Relaxed point defects in AlN (P63mc)

Each is one defect in a periodic cell, named by the atoms that it adds and removes. Nearby atoms may have rearranged, and its site needn't be the most stable one. Unless it was free, the lattice is the bulk crystal's, which may come from another functional.

One N vacancy (Al32N31, charge +3), loosely relaxed in r2SCAN:
63
Lattice="7.7672 2.6906 -4.9787 -1.5534 8.0719 -4.9787 7.7672 2.6906 4.9787" pbc="T T T"
N 4.664 9.857 -8.061
N 7.772 9.852 -8.062
Al 6.215 8.969 -7.451
Al 7.769 4.486 -5.619
N 4.663 6.279 -5.562
N 7.769 6.301 -5.588
N 3.107 8.971 -5.57
N 6.216 8.965 -5.565
N 9.323 8.968 -5.573
N 10.877 11.664 -5.571
Al 4.663 4.498 -4.988
Al 3.11 7.173 -4.977
Al 6.206 7.17 -4.99
Al 9.324 7.175 -4.988
Al 4.665 9.827 -4.97
Al 7.767 9.823 -4.962
Al 10.873 9.869 -4.985
Al 12.432 12.557 -4.986
N 1.553 4.487 -3.095
N 4.645 4.493 -3.081
N 10.889 4.492 -3.082
N 3.108 7.177 -3.077
N 6.201 7.188 -3.083
N 9.331 7.179 -3.084
N 12.405 7.183 -3.081
N 7.776 9.846 -3.082
N 4.657 9.869 -3.094
N 10.887 9.86 -3.09
N 13.965 9.884 -3.082
Al 3.064 3.582 -2.483
Al -0.012 3.663 -2.532
Al 1.59 6.247 -2.485
Al 4.653 6.286 -2.476
Al 10.875 6.282 -2.47
Al 3.152 8.956 -2.484
Al 6.198 9.014 -2.485
Al 9.356 9.002 -2.485
Al 12.428 8.971 -2.478
Al 10.865 11.614 -2.482
Al 5.874 3.396 -2.345
Al 9.663 3.391 -2.343
Al 7.764 6.671 -2.345
N 1.574 0.885 -0.61
N 3.106 3.585 -0.592
N 6.218 3.595 -0.564
N 9.316 3.593 -0.56
N 4.658 6.283 -0.592
N 7.765 6.272 -0.565
N 10.883 6.281 -0.585
N 13.963 6.268 -0.609
N 6.216 8.974 -0.595
N 9.32 8.968 -0.594
Al 3.11 1.797 -0.01
Al 4.623 4.517 0.021
Al 7.765 4.486 0.04
Al 10.912 4.511 0.02
Al 6.171 7.195 0.02
Al 9.359 7.191 0.008
Al 7.768 9.862 -0.012
N 10.898 4.489 1.899
N 7.768 4.486 2.003
Al 6.145 3.565 2.447
Al 9.389 3.55 2.448

One N vacancy (Al32N31, charge -3), loosely relaxed in r2SCAN:
63
Lattice="7.7672 2.6906 -4.9787 -1.5534 8.0719 -4.9787 7.7672 2.6906 4.9787" pbc="T T T"
N 7.779 9.925 -8.049
N 4.684 9.965 -8.047
Al 3.127 9.017 -7.457
Al 6.221 9.029 -7.467
N 7.758 6.336 -5.703
N 4.662 6.28 -5.569
N 3.101 8.948 -5.564
N 6.217 8.969 -5.571
N 9.34 8.95 -5.566
N 10.918 11.658 -5.54
Al 4.69 4.476 -4.965
Al 9.28 7.14 -4.962
Al 0.002 7.21 -4.974
Al 3.118 7.167 -4.958
Al 6.241 7.151 -4.966
Al 4.651 9.838 -4.952
Al 7.789 9.839 -4.962
Al 10.878 9.863 -4.97
Al 12.456 12.608 -4.972
Al 7.756 4.56 -4.908
N 1.536 4.51 -3.1
N 4.531 4.459 -3.089
N 10.993 4.469 -3.069
N 3.138 7.161 -3.058
N 6.231 7.199 -3.089
N 9.3 7.165 -3.08
N 12.393 7.196 -3.062
N 4.704 9.838 -3.063
N 7.778 9.849 -3.07
N 10.868 9.892 -3.067
N 13.938 9.913 -3.096
Al 7.713 5.854 -2.566
Al 3.05 3.586 -2.474
Al 9.285 3.746 -2.452
Al 4.743 6.224 -2.494
Al 1.557 6.294 -2.488
Al 10.831 6.251 -2.487
Al 6.249 8.943 -2.476
Al 9.31 8.941 -2.481
Al 3.168 8.951 -2.464
Al 12.419 8.984 -2.485
Al 6.25 3.803 -2.447
N 1.56 0.887 -0.66
N 13.975 6.275 -0.671
N 3.073 3.575 -0.579
N 4.657 6.269 -0.58
N 10.882 6.272 -0.589
N 6.222 8.986 -0.576
N 9.332 8.984 -0.58
N 6.115 3.522 -0.483
N 9.422 3.528 -0.493
N 7.768 6.334 -0.543
Al 7.76 4.47 -0.224
Al 3.077 1.781 0.023
Al 4.622 4.47 0.027
Al 10.906 4.483 0.024
Al 6.221 7.183 -0.016
Al 9.315 7.176 -0.019
N 7.762 4.487 1.801
N 10.88 4.493 1.915
Al 6.223 3.593 2.421
Al 9.299 3.591 2.433
Al 7.743 6.282 2.389

One N vacancy (Al32N31, charge +1), loosely relaxed in r2SCAN:
63
Lattice="7.7672 2.6906 -4.9787 -1.5534 8.0719 -4.9787 7.7672 2.6906 4.9787" pbc="T T T"
N 4.671 9.867 -8.062
N 7.759 9.869 -8.063
Al 6.216 8.962 -7.464
N 4.662 6.28 -5.572
N 7.769 6.28 -5.553
N 3.109 8.972 -5.569
N 6.214 8.968 -5.567
N 9.318 8.972 -5.57
N 10.872 11.662 -5.571
Al 7.768 4.486 -5.07
Al 4.655 4.494 -4.983
Al 3.107 7.176 -4.982
Al 6.204 7.179 -4.982
Al 9.33 7.182 -4.984
Al 4.662 9.861 -4.979
Al 7.765 9.861 -4.979
Al 10.872 9.868 -4.98
Al 12.427 12.547 -4.984
N 1.551 4.486 -3.079
N 4.666 4.491 -3.084
N 10.869 4.493 -3.085
N 3.107 7.177 -3.081
N 6.212 7.17 -3.083
N 9.326 7.169 -3.083
N 12.434 7.173 -3.081
N 4.66 9.871 -3.079
N 7.769 9.87 -3.078
N 10.878 9.866 -3.082
N 13.988 9.865 -3.08
Al 0.003 3.591 -2.493
Al 3.104 3.586 -2.492
Al 6.164 3.559 -2.477
Al 9.372 3.56 -2.479
Al 1.559 6.279 -2.489
Al 4.656 6.282 -2.485
Al 7.769 6.339 -2.477
Al 10.883 6.283 -2.486
Al 3.111 8.966 -2.49
Al 6.215 8.976 -2.491
Al 9.325 8.977 -2.488
Al 12.431 8.968 -2.492
Al 10.871 11.656 -2.488
N 1.555 0.898 -0.575
N 3.11 3.591 -0.595
N 6.224 3.593 -0.599
N 9.313 3.593 -0.601
N 4.659 6.281 -0.59
N 7.769 6.27 -0.599
N 10.878 6.281 -0.59
N 13.982 6.278 -0.575
N 6.215 8.967 -0.594
N 9.32 8.968 -0.59
Al 3.116 1.803 -0.006
Al 4.657 4.492 -0.002
Al 7.769 4.486 0.007
Al 10.878 4.491 -0.001
Al 6.207 7.176 -0.001
Al 9.329 7.178 -0.001
Al 7.767 9.858 -0.005
N 7.769 4.486 1.907
N 10.874 4.484 1.899
Al 6.214 3.587 2.486
Al 9.325 3.588 2.485

One N vacancy (Al32N31, charge -1), loosely relaxed in r2SCAN:
63
Lattice="7.7672 2.6906 -4.9787 -1.5534 8.0719 -4.9787 7.7672 2.6906 4.9787" pbc="T T T"
N 4.65 9.845 -8.072
N 7.747 9.964 -8.021
Al 3.101 8.975 -7.465
Al 6.221 8.994 -7.458
N 7.763 6.244 -5.572
N 4.66 6.274 -5.572
N 6.231 8.948 -5.559
N 3.102 8.974 -5.577
N 9.323 8.951 -5.567
N 10.876 11.642 -5.57
Al 7.6 4.425 -4.953
Al 6.232 7.141 -4.954
Al 3.116 7.187 -4.973
Al 9.314 7.155 -4.981
Al 4.676 9.872 -5.032
Al 10.867 9.855 -4.976
Al 12.419 12.554 -4.999
Al -0.022 7.214 -4.947
Al 7.784 9.84 -4.946
N 1.53 4.509 -3.057
N 4.604 4.486 -3.09
N 10.948 4.487 -3.089
N 3.121 7.177 -3.076
N 9.348 7.216 -3.094
N 12.423 7.184 -3.129
N 4.701 9.833 -3.134
N 10.871 9.871 -3.074
N 13.971 9.887 -3.067
N 6.278 7.103 -3.049
N 7.769 9.86 -3.046
Al 6.26 3.636 -2.673
Al 3.083 3.598 -2.48
Al 1.54 6.317 -2.481
Al 4.676 6.265 -2.493
Al 10.868 6.271 -2.497
Al 6.241 8.926 -2.488
Al 3.144 8.969 -2.497
Al 9.32 8.977 -2.469
Al 12.429 8.969 -2.498
Al 9.329 3.762 -2.38
Al 7.915 6.144 -2.424
N 6.249 3.606 -0.685
N 13.875 6.213 -0.732
N 1.505 0.925 -0.564
N 3.108 3.585 -0.593
N 4.662 6.289 -0.594
N 10.853 6.282 -0.585
N 6.211 8.979 -0.587
N 9.315 8.998 -0.563
N 9.384 3.544 -0.484
N 7.764 6.332 -0.52
Al 7.809 4.502 -0.069
Al 3.092 1.797 0.006
Al 4.675 4.485 -0.048
Al 10.896 4.487 0.033
Al 6.209 7.193 0.011
Al 9.315 7.202 0.028
Al 12.418 7.166 -0.014
N 7.755 4.483 1.858
N 10.864 4.493 1.929
Al 6.201 3.565 2.402
Al 9.291 3.594 2.495
Al 7.751 6.267 2.478

One N vacancy (Al32N31, charge +2, atomic moments summing to 0.3 μB), loosely relaxed in r2SCAN:
63
Lattice="7.7672 2.6906 -4.9787 -1.5534 8.0719 -4.9787 7.7672 2.6906 4.9787" pbc="T T T"
N 4.668 9.864 -8.062
N 7.763 9.863 -8.061
Al 6.215 8.964 -7.457
N 4.662 6.279 -5.566
N 7.769 6.295 -5.571
N 3.108 8.971 -5.57
N 6.215 8.966 -5.566
N 9.32 8.97 -5.57
N 10.874 11.662 -5.571
Al 7.769 4.484 -5.356
Al 4.654 4.497 -4.985
Al 3.108 7.176 -4.979
Al 6.202 7.177 -4.985
Al 9.331 7.182 -4.986
Al 4.662 9.845 -4.974
Al 7.766 9.842 -4.969
Al 10.872 9.869 -4.98
Al 12.429 12.546 -4.986
N 1.553 4.488 -3.085
N 4.658 4.493 -3.082
N 10.876 4.492 -3.082
N 3.106 7.177 -3.079
N 6.207 7.177 -3.082
N 9.328 7.173 -3.084
N 12.42 7.178 -3.079
N 4.658 9.867 -3.085
N 7.773 9.859 -3.078
N 10.882 9.864 -3.083
N 13.977 9.874 -3.079
Al 3.088 3.584 -2.487
Al 1.572 6.268 -2.486
Al 4.652 6.285 -2.479
Al 10.881 6.283 -2.478
Al 3.127 8.961 -2.486
Al 6.209 8.991 -2.487
Al 9.338 8.987 -2.485
Al 12.428 8.97 -2.485
Al 10.869 11.639 -2.485
Al 6.043 3.491 -2.417
Al 9.493 3.49 -2.414
Al 7.768 6.478 -2.418
N 1.572 0.888 -0.591
N 3.109 3.59 -0.593
N 6.22 3.593 -0.578
N 9.317 3.592 -0.574
N 4.658 6.282 -0.59
N 7.767 6.273 -0.579
N 10.879 6.281 -0.587
N 13.968 6.27 -0.592
N 6.215 8.969 -0.593
N 9.321 8.97 -0.591
Al 3.12 1.803 -0.006
Al 4.643 4.504 0.01
Al 7.767 4.487 0.022
Al 10.895 4.5 0.01
Al 6.19 7.184 0.01
Al 9.342 7.187 0.004
Al 7.767 9.853 -0.006
N 7.768 4.485 1.945
N 10.884 4.487 1.901
Al 6.184 3.576 2.46
Al 9.352 3.572 2.461
Al 7.764 6.312 2.459

One N vacancy (Al32N31, charge -2, atomic moments summing to 0.4 μB), loosely relaxed in r2SCAN:
63
Lattice="7.7672 2.6906 -4.9787 -1.5534 8.0719 -4.9787 7.7672 2.6906 4.9787" pbc="T T T"
N 4.691 9.95 -8.054
N 7.779 9.898 -8.047
Al 3.131 9.007 -7.456
Al 6.222 9.009 -7.465
N 7.761 6.346 -5.698
N 4.658 6.283 -5.573
N 9.341 8.95 -5.56
N 3.102 8.96 -5.561
N 6.218 8.97 -5.566
N 10.912 11.659 -5.549
Al 4.686 4.483 -4.968
Al 7.71 4.57 -4.962
Al 9.292 7.146 -4.977
Al -0.003 7.208 -4.972
Al 3.11 7.173 -4.969
Al 6.232 7.157 -4.97
Al 4.655 9.856 -4.969
Al 10.879 9.866 -4.97
Al 12.452 12.6 -4.981
Al 7.791 9.83 -4.944
N 1.559 4.502 -3.103
N 4.607 4.473 -3.078
N 10.911 4.469 -3.064
N 9.284 7.125 -3.078
N 3.12 7.171 -3.068
N 6.214 7.193 -3.08
N 12.397 7.19 -3.08
N 4.674 9.848 -3.079
N 7.771 9.846 -3.055
N 10.864 9.878 -3.067
N 13.951 9.899 -3.101
Al 7.711 5.968 -2.562
Al 3.09 3.59 -2.478
Al 6.32 3.754 -2.474
Al 1.558 6.284 -2.485
Al 4.698 6.255 -2.496
Al 10.85 6.257 -2.484
Al 9.305 8.93 -2.481
Al 3.129 8.962 -2.473
Al 6.225 8.954 -2.478
Al 12.424 8.977 -2.491
Al 9.275 3.656 -2.382
N 13.959 6.272 -0.676
N 1.534 0.909 -0.624
N 3.085 3.579 -0.582
N 4.657 6.276 -0.59
N 7.766 6.314 -0.568
N 10.883 6.274 -0.586
N 6.22 8.986 -0.582
N 9.324 8.979 -0.584
N 9.434 3.525 -0.461
N 6.154 3.554 -0.528
Al 7.791 4.464 -0.164
Al 3.077 1.785 0.016
Al 4.637 4.477 0.005
Al 10.919 4.486 0.039
Al 6.217 7.185 -0.021
Al 9.317 7.174 -0.018
N 7.766 4.488 1.816
N 10.89 4.494 1.927
Al 6.219 3.595 2.422
Al 7.758 6.285 2.397
Al 9.305 3.595 2.453

One N vacancy (Al32N31, charge -4, atomic moments summing to 0.4 μB), loosely relaxed in r2SCAN:
63
Lattice="7.7672 2.6906 -4.9787 -1.5534 8.0719 -4.9787 7.7672 2.6906 4.9787" pbc="T T T"
N 7.821 9.848 -8.047
N 4.635 9.888 -8.046
Al 3.108 8.996 -7.455
Al 6.219 9.042 -7.471
N 7.76 6.31 -5.671
N 4.66 6.279 -5.567
N 3.099 8.948 -5.558
N 9.345 8.943 -5.558
N 6.218 8.966 -5.573
N 10.913 11.653 -5.552
Al 4.699 4.472 -4.962
Al 6.244 7.148 -4.96
Al 9.28 7.13 -4.952
Al -0.003 7.222 -4.955
Al 7.786 9.848 -4.979
Al 4.653 9.851 -4.97
Al 10.88 9.862 -4.971
Al 12.449 12.615 -4.956
Al 3.12 7.17 -4.95
Al 7.755 4.498 -4.803
N 4.564 4.447 -3.087
N 1.558 4.488 -3.078
N 10.969 4.455 -3.07
N 3.159 7.148 -3.053
N 9.302 7.208 -3.071
N 12.38 7.194 -3.075
N 6.216 7.252 -3.086
N 4.686 9.851 -3.078
N 7.773 9.86 -3.082
N 10.86 9.882 -3.068
N 13.939 9.903 -3.077
Al 3.08 3.572 -2.474
Al 9.161 3.733 -2.516
Al 6.39 3.794 -2.521
Al 7.721 5.963 -2.526
Al 4.777 6.21 -2.493
Al 10.808 6.239 -2.492
Al 1.582 6.271 -2.477
Al 3.154 8.949 -2.472
Al 6.233 8.98 -2.476
Al 9.306 8.964 -2.474
Al 12.413 8.978 -2.483
N 1.575 0.883 -0.688
N 13.951 6.267 -0.694
N 3.078 3.57 -0.577
N 4.666 6.273 -0.576
N 10.878 6.278 -0.591
N 6.216 9 -0.577
N 9.335 8.99 -0.575
N 6.128 3.533 -0.507
N 9.412 3.534 -0.514
N 7.769 6.378 -0.503
Al 7.763 4.491 -0.255
Al 3.065 1.774 0.028
Al 4.634 4.465 0.01
Al 10.897 4.479 0
Al 6.216 7.205 0.006
Al 9.326 7.189 0.005
N 7.754 4.493 1.793
N 10.878 4.487 1.898
Al 6.212 3.601 2.412
Al 9.293 3.601 2.419
Al 7.748 6.274 2.412

One Al vacancy (Al31N32, charge -2, atomic moments summing to 0.7 μB), loosely relaxed in r2SCAN:
63
Lattice="7.7672 2.6906 -4.9787 -1.5534 8.0719 -4.9787 7.7672 2.6906 4.9787" pbc="T T T"
N 4.657 9.86 -8.059
N 7.773 9.85 -8.055
Al 3.101 8.977 -7.461
Al 6.214 8.971 -7.466
N 4.641 6.289 -5.568
N 7.751 6.482 -5.638
N 3.134 8.975 -5.566
N 6.202 8.99 -5.572
N 9.341 8.973 -5.569
N 10.88 11.639 -5.57
Al 0.001 7.198 -4.986
Al 3.09 7.184 -4.983
Al 6.21 7.174 -4.981
Al 9.308 7.152 -4.98
Al 4.661 9.877 -4.976
Al 7.774 9.859 -4.987
Al 10.877 9.864 -4.973
Al 12.44 12.58 -4.981
N 1.559 4.48 -3.087
N 4.649 4.489 -3.077
N 10.891 4.487 -3.076
N 3.105 7.175 -3.079
N 6.204 7.182 -3.076
N 9.324 7.181 -3.08
N 12.413 7.189 -3.091
N 4.667 9.863 -3.088
N 7.765 9.854 -3.097
N 10.869 9.869 -3.072
N 13.962 9.871 -3.09
N 7.77 4.484 -2.826
Al 3.104 3.582 -2.491
Al 6.225 3.594 -2.509
Al 9.314 3.592 -2.516
Al 1.552 6.266 -2.488
Al 4.663 6.276 -2.493
Al 7.767 6.266 -2.508
Al 10.872 6.276 -2.487
Al 3.117 8.975 -2.488
Al 6.216 8.975 -2.492
Al 9.311 8.97 -2.482
Al 12.425 8.969 -2.485
N 1.722 0.799 -0.651
N 13.798 6.19 -0.661
N 3.109 3.587 -0.593
N 6.183 3.581 -0.582
N 9.355 3.568 -0.587
N 4.659 6.278 -0.594
N 7.757 6.309 -0.581
N 10.849 6.277 -0.592
N 9.328 8.942 -0.587
N 6.214 8.967 -0.594
Al 7.772 4.482 -0.077
Al 3.088 1.781 -0.008
Al 4.653 4.482 -0.001
Al 10.883 4.482 -0.008
Al 6.211 7.183 -0.001
Al 9.311 7.169 0.003
Al 12.428 7.178 -0.003
N 7.77 4.483 1.857
N 10.883 4.492 1.882
Al 6.226 3.603 2.502
Al 9.311 3.592 2.518
Al 7.76 6.259 2.502

One interstitial N atom (Al32N33, charge +1, atomic moments summing to 1.4 μB), loosely relaxed in r2SCAN:
65
Lattice="7.7672 2.6906 -4.9787 -1.5534 8.0719 -4.9787 7.7672 2.6906 4.9787" pbc="T T T"
N 4.631 9.818 -8.068
N 7.779 9.878 -8.044
Al 6.214 8.978 -7.456
N 4.662 6.272 -5.561
N 7.764 6.282 -5.597
N 3.11 8.964 -5.574
N 6.223 8.963 -5.564
N 9.322 8.959 -5.57
N 10.872 11.644 -5.575
Al 7.701 4.449 -5.332
Al 0 7.186 -4.974
Al 3.114 7.178 -4.969
Al 6.217 7.165 -4.978
Al 9.316 7.171 -4.979
Al 4.669 9.847 -4.992
Al 10.871 9.857 -4.982
Al 12.413 12.548 -4.997
Al 7.776 9.829 -4.946
N 7.316 4.273 -3.479
N 1.538 4.488 -3.069
N 4.574 4.479 -3.091
N 10.962 4.485 -3.083
N 3.115 7.172 -3.074
N 6.229 7.172 -3.065
N 9.356 7.234 -3.08
N 12.415 7.191 -3.104
N 7.778 9.847 -3.06
N 4.686 9.851 -3.114
N 10.882 9.863 -3.085
N 13.962 9.885 -3.065
N 8.241 4.737 -2.696
Al 5.966 3.457 -2.455
Al 3.051 3.58 -2.471
Al 1.572 6.261 -2.482
Al 4.661 6.269 -2.487
Al 10.884 6.283 -2.494
Al 3.169 8.959 -2.491
Al 6.215 8.985 -2.482
Al 9.352 9.004 -2.474
Al 12.426 8.971 -2.485
Al 10.86 11.62 -2.483
Al 9.591 3.491 -2.351
Al 7.816 6.536 -2.352
N 13.894 6.23 -0.702
N 1.556 0.895 -0.615
N 3.101 3.582 -0.581
N 6.216 3.591 -0.61
N 4.664 6.282 -0.596
N 10.849 6.27 -0.597
N 6.213 8.98 -0.582
N 9.326 8.98 -0.576
N 9.361 3.56 -0.505
N 7.76 6.326 -0.508
Al 3.11 1.789 -0.003
Al 4.644 4.501 -0.003
Al 7.781 4.493 -0.007
Al 10.905 4.494 0.032
Al 6.183 7.198 0.033
Al 9.338 7.198 0.034
Al 12.401 7.166 -0.024
N 7.758 4.481 1.92
N 10.885 4.487 1.916
Al 6.17 3.565 2.411
Al 9.338 3.571 2.454
Al 7.747 6.305 2.454

One interstitial N atom (Al32N33, charge +3), loosely relaxed in r2SCAN:
65
Lattice="7.7672 2.6906 -4.9787 -1.5534 8.0719 -4.9787 7.7672 2.6906 4.9787" pbc="T T T"
N 4.653 9.828 -8.054
N 7.793 9.813 -8.057
Al 6.216 8.946 -7.447
Al 8.148 11.412 -7.266
Al 7.772 4.517 -5.599
N 4.666 6.268 -5.551
N 7.768 6.342 -5.641
N 3.114 8.961 -5.559
N 6.217 8.969 -5.561
N 9.327 8.969 -5.569
N 10.882 11.656 -5.564
Al 4.661 4.486 -4.971
Al 3.113 7.162 -4.967
Al 6.205 7.175 -4.996
Al 9.325 7.175 -4.994
Al 10.88 9.864 -4.975
Al 12.434 12.548 -4.983
Al 4.669 9.812 -4.94
Al 7.769 9.804 -4.932
N 7.708 4.818 -3.419
N 1.56 4.473 -3.101
N 4.64 4.469 -3.059
N 10.897 4.462 -3.063
N 3.113 7.168 -3.068
N 6.19 7.194 -3.082
N 9.333 7.167 -3.084
N 12.4 7.17 -3.063
N 7.783 9.832 -3.056
N 10.887 9.842 -3.083
N 4.667 9.864 -3.07
N 13.958 9.871 -3.083
N 7.792 3.912 -2.711
Al 3.058 3.572 -2.473
Al 1.607 6.219 -2.482
Al 4.653 6.268 -2.47
Al 10.875 6.256 -2.46
Al 3.161 8.952 -2.477
Al 6.201 9.007 -2.468
Al 9.363 8.981 -2.477
Al 12.427 8.957 -2.468
Al 10.862 11.587 -2.471
Al 7.758 6.643 -2.354
Al 5.845 3.355 -2.292
N 1.574 0.88 -0.606
N 3.107 3.576 -0.579
N 4.657 6.271 -0.586
N 7.765 6.26 -0.559
N 10.885 6.268 -0.576
N 13.968 6.267 -0.603
N 6.219 8.962 -0.581
N 9.327 8.956 -0.59
N 6.205 3.578 -0.508
N 9.342 3.571 -0.5
Al 3.113 1.784 0.007
Al 4.617 4.511 0.044
Al 10.926 4.506 0.044
Al 6.177 7.178 0.023
Al 9.355 7.176 0.006
Al 7.776 9.85 -0.009
Al 7.772 4.478 0.074
N 10.908 4.477 1.921
N 7.771 4.48 2.014
Al 7.757 6.352 2.429
Al 9.389 3.545 2.457
Al 6.148 3.562 2.458

One interstitial N atom (Al32N33, charge -3), loosely relaxed in r2SCAN:
65
Lattice="7.7672 2.6906 -4.9787 -1.5534 8.0719 -4.9787 7.7672 2.6906 4.9787" pbc="T T T"
N 6.215 10.761 -8.778
N 4.378 9.709 -7.911
N 8.058 9.699 -7.914
Al 6.216 9.135 -7.586
N 7.776 6.247 -5.576
N 4.644 6.291 -5.583
N 6.22 8.979 -5.621
N 10.906 11.668 -5.576
N 3.053 8.928 -5.51
N 9.396 8.926 -5.508
Al 4.647 9.854 -5.069
Al 7.788 9.854 -5.063
Al 9.323 7.136 -4.962
Al 6.232 7.184 -5.03
Al 10.91 9.884 -4.962
Al 3.078 7.154 -4.943
Al 7.757 4.346 -4.831
Al -0.131 7.251 -4.827
Al 12.542 12.634 -4.832
N 1.63 4.418 -3.057
N 4.708 4.458 -3.111
N 10.839 4.471 -3.08
N 3.203 7.143 -3.057
N 6.21 7.246 -3.133
N 9.338 7.23 -3.07
N 12.396 7.194 -3.121
N 10.835 9.824 -3.07
N 4.627 9.89 -3.148
N 7.747 9.878 -3.134
N 13.975 9.904 -3.08
N 7.763 4.808 -2.933
Al 6.367 3.499 -2.618
Al 9.178 3.502 -2.608
Al 3.175 3.523 -2.51
Al 0.006 3.594 -2.494
Al 4.75 6.253 -2.51
Al 10.848 6.27 -2.501
Al 3.105 8.962 -2.494
Al 6.175 9.011 -2.533
Al 9.283 8.991 -2.473
Al 12.421 8.996 -2.501
Al 1.733 6.175 -2.406
Al 7.765 6.474 -2.421
Al 10.704 11.565 -2.42
N 1.599 0.937 -0.681
N 13.913 6.318 -0.686
N 6.204 8.91 -0.682
N 3.132 3.57 -0.601
N 6.228 3.58 -0.645
N 9.315 3.578 -0.642
N 4.689 6.265 -0.601
N 10.855 6.286 -0.604
N 9.282 8.991 -0.573
N 7.776 6.345 -0.532
Al 7.77 4.502 -0.089
Al 10.876 4.464 -0.051
Al 3.084 1.783 0.012
Al 4.686 4.47 -0.038
Al 6.213 7.201 0.012
Al 9.325 7.212 0.035
Al 12.425 7.177 -0.031
N 7.729 4.503 1.831
N 10.811 4.452 1.846
Al 6.185 3.604 2.442
Al 9.265 3.601 2.446

One interstitial N atom (Al32N33, charge +2, atomic moments summing to 0.7 μB), loosely relaxed in r2SCAN:
65
Lattice="7.7672 2.6906 -4.9787 -1.5534 8.0719 -4.9787 7.7672 2.6906 4.9787" pbc="T T T"
N 4.634 9.79 -8.055
N 7.793 9.808 -8.052
Al 6.213 8.944 -7.45
N 4.665 6.264 -5.554
N 7.772 6.346 -5.648
N 3.105 8.958 -5.551
N 6.216 8.965 -5.559
N 9.326 8.962 -5.566
N 10.879 11.649 -5.565
Al 7.759 4.523 -5.467
Al 4.674 4.478 -4.967
Al 3.111 7.162 -4.965
Al 6.205 7.174 -4.991
Al 9.332 7.177 -4.987
Al 10.878 9.859 -4.977
Al 12.428 12.536 -4.976
Al 4.662 9.821 -4.945
Al 7.773 9.819 -4.936
N 7.695 4.911 -3.43
N 1.573 4.47 -3.096
N 4.668 4.456 -3.055
N 10.873 4.457 -3.054
N 3.119 7.155 -3.069
N 6.197 7.211 -3.078
N 9.35 7.205 -3.079
N 12.404 7.164 -3.064
N 7.774 9.838 -3.056
N 10.886 9.844 -3.082
N 4.656 9.855 -3.071
N 13.968 9.862 -3.087
N 7.783 3.938 -2.729
Al 3.086 3.57 -2.469
Al 1.596 6.23 -2.479
Al 4.667 6.263 -2.472
Al 10.871 6.259 -2.462
Al 3.138 8.944 -2.476
Al 6.198 9.006 -2.462
Al 9.357 8.994 -2.471
Al 12.429 8.954 -2.475
Al 10.859 11.593 -2.466
Al 7.778 6.603 -2.397
Al 5.965 3.373 -2.344
Al 9.586 3.388 -2.311
N 1.557 0.884 -0.603
N 3.106 3.571 -0.573
N 4.662 6.265 -0.585
N 7.771 6.26 -0.584
N 10.89 6.268 -0.572
N 13.972 6.256 -0.612
N 6.221 8.962 -0.573
N 9.328 8.956 -0.583
N 6.201 3.57 -0.521
N 9.35 3.568 -0.491
Al 3.101 1.778 0.015
Al 4.631 4.495 0.037
Al 10.916 4.491 0.045
Al 6.19 7.17 0.015
Al 9.351 7.17 0.006
Al 7.778 9.853 0.002
Al 7.771 4.469 0.053
N 10.899 4.476 1.925
N 7.77 4.478 1.982
Al 7.766 6.33 2.428
Al 6.164 3.562 2.461
Al 9.369 3.554 2.467

One interstitial N atom (Al32N33, charge -2, atomic moments summing to 0.8 μB), loosely relaxed in r2SCAN:
65
Lattice="7.7672 2.6906 -4.9787 -1.5534 8.0719 -4.9787 7.7672 2.6906 4.9787" pbc="T T T"
N 4.443 9.664 -7.975
N 8.015 9.733 -7.946
Al 6.235 9.068 -7.536
N 4.644 6.293 -5.583
N 7.771 6.259 -5.582
N 6.223 8.979 -5.605
N 10.89 11.664 -5.583
N 3.064 8.943 -5.533
N 9.377 8.936 -5.524
Al 9.325 7.147 -4.966
Al 3.079 7.161 -4.955
Al 6.226 7.183 -5.019
Al 4.652 9.856 -5.045
Al 7.787 9.856 -5.028
Al 10.901 9.875 -4.967
Al 7.729 4.409 -4.892
Al 12.474 12.617 -4.91
Al -0.128 7.239 -4.84
N 7.645 2.729 -3.733
N 1.62 4.432 -3.064
N 4.714 4.455 -3.11
N 10.863 4.474 -3.079
N 3.19 7.147 -3.066
N 6.223 7.229 -3.117
N 9.347 7.232 -3.074
N 12.405 7.191 -3.129
N 10.841 9.821 -3.075
N 4.639 9.883 -3.136
N 7.752 9.876 -3.111
N 13.987 9.886 -3.081
N 7.84 4.776 -2.989
Al 6.349 3.519 -2.6
Al 3.164 3.534 -2.508
Al 9.247 3.53 -2.55
Al 4.738 6.257 -2.51
Al 10.86 6.275 -2.503
Al 3.112 8.96 -2.499
Al 6.187 9.002 -2.518
Al 9.293 8.988 -2.468
Al 12.425 8.986 -2.505
Al 1.705 6.195 -2.425
Al 7.787 6.449 -2.438
Al 10.735 11.563 -2.439
N 6.234 3.577 -0.653
N 13.907 6.319 -0.696
N 1.565 0.926 -0.633
N 3.126 3.571 -0.604
N 9.318 3.577 -0.622
N 4.683 6.268 -0.605
N 7.771 6.329 -0.552
N 10.854 6.286 -0.602
N 6.193 8.931 -0.649
N 9.278 8.994 -0.57
Al 7.772 4.498 -0.065
Al 3.085 1.786 0.012
Al 4.681 4.472 -0.043
Al 10.873 4.471 -0.037
Al 6.21 7.194 0.009
Al 9.32 7.208 0.025
Al 12.417 7.182 -0.035
N 7.742 4.496 1.845
N 10.828 4.451 1.868
Al 6.186 3.604 2.433
Al 9.274 3.594 2.47
Al 7.779 6.28 2.481
